Relaxed structures from a DFT study of these cases:
- a 2-atom Pd cluster on bare TiN(100)
- a single Pd adatom on bare TiN(100)
- a 3-atom Pd cluster on bare TiN(100)
- a 4-atom Pd cluster on bare TiN(100)
- a 5-atom Pd cluster on bare TiN(100)
- a 6-atom Pd cluster on bare TiN(100)

They can include metastable forms and reference structures, such as a clean host or a free molecule. Learned potentials proposed many of the starting structures, and made any amorphous part.

A slab (N52Pd6Ti52), relaxed in RPBE with the first 52 atoms held:
110
Lattice="10.77 0 0 0 10.77 0 0 0 24.9" pbc="T T F"
N 0 0 2
Ti 2.071 0.414 2
N 4.142 0.828 2
Ti 6.214 1.243 2
N 8.285 1.657 2
Ti 10.356 2.071 2
N 1.657 2.485 2
Ti 3.728 2.9 2
N 5.799 3.314 2
Ti 7.87 3.728 2
N 9.942 4.142 2
Ti 1.243 4.556 2
N 3.314 4.971 2
Ti 5.385 5.385 2
N 7.456 5.799 2
Ti 9.527 6.214 2
N 0.828 6.628 2
Ti 2.9 7.042 2
N 4.971 7.456 2
Ti 7.042 7.87 2
N 9.113 8.285 2
Ti 0.414 8.699 2
N 2.485 9.113 2
Ti 4.556 9.527 2
N 6.628 9.942 2
Ti 8.699 10.356 2
Ti 0 0 4.112
N 2.071 0.414 4.112
Ti 4.142 0.828 4.112
N 6.214 1.243 4.112
Ti 8.285 1.657 4.112
N 10.356 2.071 4.112
Ti 1.657 2.485 4.112
N 3.728 2.9 4.112
Ti 5.799 3.314 4.112
N 7.87 3.728 4.112
Ti 9.942 4.142 4.112
N 1.243 4.556 4.112
Ti 3.314 4.971 4.112
N 5.385 5.385 4.112
Ti 7.456 5.799 4.112
N 9.527 6.214 4.112
Ti 0.828 6.628 4.112
N 2.9 7.042 4.112
Ti 4.971 7.456 4.112
N 7.042 7.87 4.112
Ti 9.113 8.285 4.112
N 0.414 8.699 4.112
Ti 2.485 9.113 4.112
N 4.556 9.527 4.112
Ti 6.628 9.942 4.112
N 8.699 10.356 4.112
Ti 3.726 2.906 6.247
Ti 1.25 4.563 6.249
Ti 5.375 5.387 6.249
Ti 2.898 7.044 6.232
Ti 0.421 8.696 6.248
Ti 4.553 9.52 6.239
Ti 2.074 0.41 6.271
N 4.143 0.828 6.301
Ti 6.21 1.243 6.279
N 8.285 1.656 6.279
Ti 10.358 2.069 6.277
N 1.659 2.488 6.306
N 5.796 3.316 6.304
Ti 7.869 3.727 6.272
N 9.943 4.141 6.282
N 3.314 4.966 6.311
N 7.453 5.798 6.283
Ti 9.529 6.215 6.264
N 0.822 6.627 6.3
N 4.977 7.458 6.3
Ti 7.042 7.872 6.268
N 9.116 8.286 6.28
N 2.485 9.117 6.308
N 6.625 9.942 6.282
Ti 8.7 10.355 6.276
N 0.001 10.767 6.284
N 2.901 7.032 8.229
Ti 10.761 0.009 8.317
Ti 4.145 0.824 8.346
Ti 8.291 1.655 8.307
Ti 1.631 2.466 8.349
Ti 9.924 4.135 8.312
Ti 7.468 5.801 8.309
Ti 9.101 8.289 8.309
Ti 6.643 9.952 8.313
N 2.066 0.411 8.447
N 3.735 2.865 8.383
Ti 5.833 3.299 8.351
Ti 0.803 6.622 8.401
Ti 4.995 7.463 8.4
Ti 2.483 9.114 8.421
N 6.224 1.24 8.473
N 10.351 2.069 8.489
N 7.872 3.727 8.486
N 1.212 4.544 8.474
Ti 3.308 5.007 8.451
N 5.417 5.383 8.475
N 9.519 6.215 8.45
N 7.052 7.872 8.454
N 0.386 8.715 8.506
N 4.58 9.545 8.505
N 8.697 10.358 8.48
Pd 3.671 3.173 10.446
Pd 1.212 8.153 10.523
Pd 4.03 8.729 10.525
Pd 1.774 5.309 10.555
Pd 4.605 5.877 10.554
Pd 2.907 7.023 12.309

A slab (N52Pd6Ti52), relaxed in PBEsol with the first 52 atoms held:
110
Lattice="10.77 0 0 0 10.77 0 0 0 24.9" pbc="T T F"
N 0 0 2
Ti 2.071 0.414 2
N 4.142 0.828 2
Ti 6.214 1.243 2
N 8.285 1.657 2
Ti 10.356 2.071 2
N 1.657 2.485 2
Ti 3.728 2.9 2
N 5.799 3.314 2
Ti 7.87 3.728 2
N 9.942 4.142 2
Ti 1.243 4.556 2
N 3.314 4.971 2
Ti 5.385 5.385 2
N 7.456 5.799 2
Ti 9.527 6.214 2
N 0.828 6.628 2
Ti 2.9 7.042 2
N 4.971 7.456 2
Ti 7.042 7.87 2
N 9.113 8.285 2
Ti 0.414 8.699 2
N 2.485 9.113 2
Ti 4.556 9.527 2
N 6.628 9.942 2
Ti 8.699 10.356 2
Ti 0 0 4.112
N 2.071 0.414 4.112
Ti 4.142 0.828 4.112
N 6.214 1.243 4.112
Ti 8.285 1.657 4.112
N 10.356 2.071 4.112
Ti 1.657 2.485 4.112
N 3.728 2.9 4.112
Ti 5.799 3.314 4.112
N 7.87 3.728 4.112
Ti 9.942 4.142 4.112
N 1.243 4.556 4.112
Ti 3.314 4.971 4.112
N 5.385 5.385 4.112
Ti 7.456 5.799 4.112
N 9.527 6.214 4.112
Ti 0.828 6.628 4.112
N 2.9 7.042 4.112
Ti 4.971 7.456 4.112
N 7.042 7.87 4.112
Ti 9.113 8.285 4.112
N 0.414 8.699 4.112
Ti 2.485 9.113 4.112
N 4.556 9.527 4.112
Ti 6.628 9.942 4.112
N 8.699 10.356 4.112
Ti 2.074 0.412 6.205
N 4.143 0.828 6.241
Ti 6.21 1.243 6.212
N 8.285 1.655 6.221
Ti 10.357 2.068 6.21
N 1.658 2.487 6.247
Ti 3.727 2.905 6.196
N 5.798 3.314 6.246
Ti 7.868 3.725 6.206
N 9.942 4.14 6.226
Ti 1.248 4.562 6.193
N 3.314 4.968 6.234
Ti 5.377 5.385 6.193
N 7.454 5.797 6.227
Ti 9.527 6.214 6.198
N 0.82 6.627 6.23
Ti 2.897 7.05 6.163
N 4.98 7.458 6.23
Ti 7.044 7.873 6.2
N 9.116 8.286 6.224
Ti 0.419 8.697 6.193
N 2.484 9.12 6.238
Ti 4.555 9.521 6.188
N 6.627 9.943 6.226
Ti 8.7 10.355 6.21
N 0 10.768 6.228
N 2.902 7.03 8.12
Ti 10.76 0.009 8.216
Ti 4.145 0.821 8.239
Ti 8.292 1.653 8.204
Ti 1.628 2.459 8.246
Ti 5.839 3.295 8.247
Ti 9.922 4.134 8.212
Ti 7.471 5.8 8.21
Ti 9.099 8.287 8.209
Ti 6.645 9.951 8.212
N 2.066 0.411 8.336
N 3.74 2.847 8.265
Ti 3.305 5.021 8.287
N 9.518 6.213 8.335
Ti 0.793 6.62 8.267
Ti 5.006 7.463 8.266
N 7.054 7.872 8.337
Ti 2.482 9.121 8.282
N 6.226 1.238 8.356
N 10.349 2.069 8.368
N 7.872 3.726 8.366
N 1.208 4.542 8.357
N 5.421 5.382 8.357
N 0.384 8.715 8.39
N 4.582 9.543 8.389
N 8.698 10.358 8.361
Pd 3.651 3.276 10.229
Pd 1.787 5.318 10.319
Pd 4.591 5.879 10.318
Pd 1.254 8.116 10.298
Pd 4.004 8.676 10.3
Pd 2.916 6.977 12.002
